Relaxed surfaces of LiSbO2 (P21/c)

Miller indices refer to the conventional cell with roughly a = 8.6 Å, b = 5.2 Å, c = 5.3 Å, beta = 91.0°. A slab's termination, or an adsorbate's site, needn't be the most stable one. Unless it was free, the lattice is the bulk crystal's, which may come from another functional.

A (100) slab (8 Li, 16 O and 8 Sb atoms), relaxed in r2SCAN+rVV10:
32
Lattice="4.9211 0 0 0 5.2136 0 0 0 28.7249" pbc="T T F"
Sb 3.194 0.084 7.169
O 0.189 0.619 7.159
O 2.65 1.988 7.159
Sb 0.733 2.523 7.169
O 0.631 2.672 9.09
O 3.092 5.148 9.09
Li 1.881 1.302 9.894
Li 4.341 1.304 9.894
Li 1.867 3.905 9.967
Li 4.327 3.916 9.967
O 0.652 0.059 10.771
O 3.112 2.547 10.771
Sb 3.023 2.683 12.696
O 1.111 3.231 12.723
O 3.571 4.589 12.723
Sb 0.562 5.138 12.696
Sb 2.642 0.076 16.029
O 4.555 0.624 16.002
O 2.094 1.982 16.002
Sb 0.182 2.531 16.029
O 0.092 2.666 17.954
O 2.553 5.154 17.954
Li 1.338 1.309 18.758
Li 3.799 1.298 18.758
Li 1.324 3.911 18.831
Li 3.785 3.909 18.831
O 0.113 0.065 19.635
O 2.573 2.541 19.635
Sb 2.471 2.691 21.556
O 0.555 3.225 21.566
O 3.015 4.595 21.566
Sb 0.011 5.13 21.556
